Relaxed crystal structures

Ti3InN (Pm-3m), relaxed in r2SCAN:
{"group": "Pm-3m", "cell": {"a": 4.194}, "sites": [["Ti", "3c", 0, 0.5, 0.5], ["In", "1a", 0, 0, 0], ["N", "1b", 0.5, 0.5, 0.5]]}

Ti3AlN (Pm-3m), relaxed in r2SCAN:
{"group": "Pm-3m", "cell": {"a": 4.111}, "sites": [["Ti", "3c", 0, 0.5, 0.5], ["Al", "1a", 0, 0, 0], ["N", "1b", 0.5, 0.5, 0.5]]}

Ti3TlN (Pm-3m), relaxed in r2SCAN:
{"group": "Pm-3m", "cell": {"a": 4.207}, "sites": [["Ti", "3c", 0, 0.5, 0.5], ["Tl", "1a", 0, 0, 0], ["N", "1b", 0.5, 0.5, 0.5]]}

Ti3HgN (Pm-3m), relaxed in r2SCAN:
{"group": "Pm-3m", "cell": {"a": 4.16}, "sites": [["Ti", "3c", 0, 0.5, 0.5], ["Hg", "1a", 0, 0, 0], ["N", "1b", 0.5, 0.5, 0.5]]}

Ti3AuN (Pm-3m), relaxed in r2SCAN:
{"group": "Pm-3m", "cell": {"a": 4.116}, "sites": [["Ti", "3c", 0, 0.5, 0.5], ["Au", "1a", 0, 0, 0], ["N", "1b", 0.5, 0.5, 0.5]]}

Ti3PtN (Pm-3m), relaxed in r2SCAN:
{"group": "Pm-3m", "cell": {"a": 4.08}, "sites": [["Ti", "3c", 0, 0.5, 0.5], ["Pt", "1a", 0, 0, 0], ["N", "1b", 0.5, 0.5, 0.5]]}

Ti6PtAuN2 (Fm-3m), relaxed in r2SCAN:
{"group": "Fm-3m", "cell": {"a": 8.192}, "sites": [["Ti", "24d", 0, 0.25, 0.25], ["Pt", "4a", 0, 0, 0], ["Au", "4b", 0.5, 0.5, 0.5], ["N", "8c", 0.25, 0.25, 0.25]]}

Ti6InAlN2 (Fm-3m), relaxed in r2SCAN:
{"group": "Fm-3m", "cell": {"a": 8.296}, "sites": [["Ti", "24d", 0, 0.25, 0.25], ["Al", "4a", 0, 0, 0], ["In", "4b", 0.5, 0.5, 0.5], ["N", "8c", 0.25, 0.25, 0.25]]}

Ti6InAlN2 (P4/mmm), relaxed in r2SCAN:
{"group": "P4/mmm", "cell": {"a": 5.932, "c": 4.058}, "sites": [["Ti", "4k", 0.2437, 0.2437, 0.5], ["Ti", "2f", 0, 0.5, 0], ["Al", "1a", 0, 0, 0], ["In", "1c", 0.5, 0.5, 0], ["N", "2e", 0, 0.5, 0.5]]}
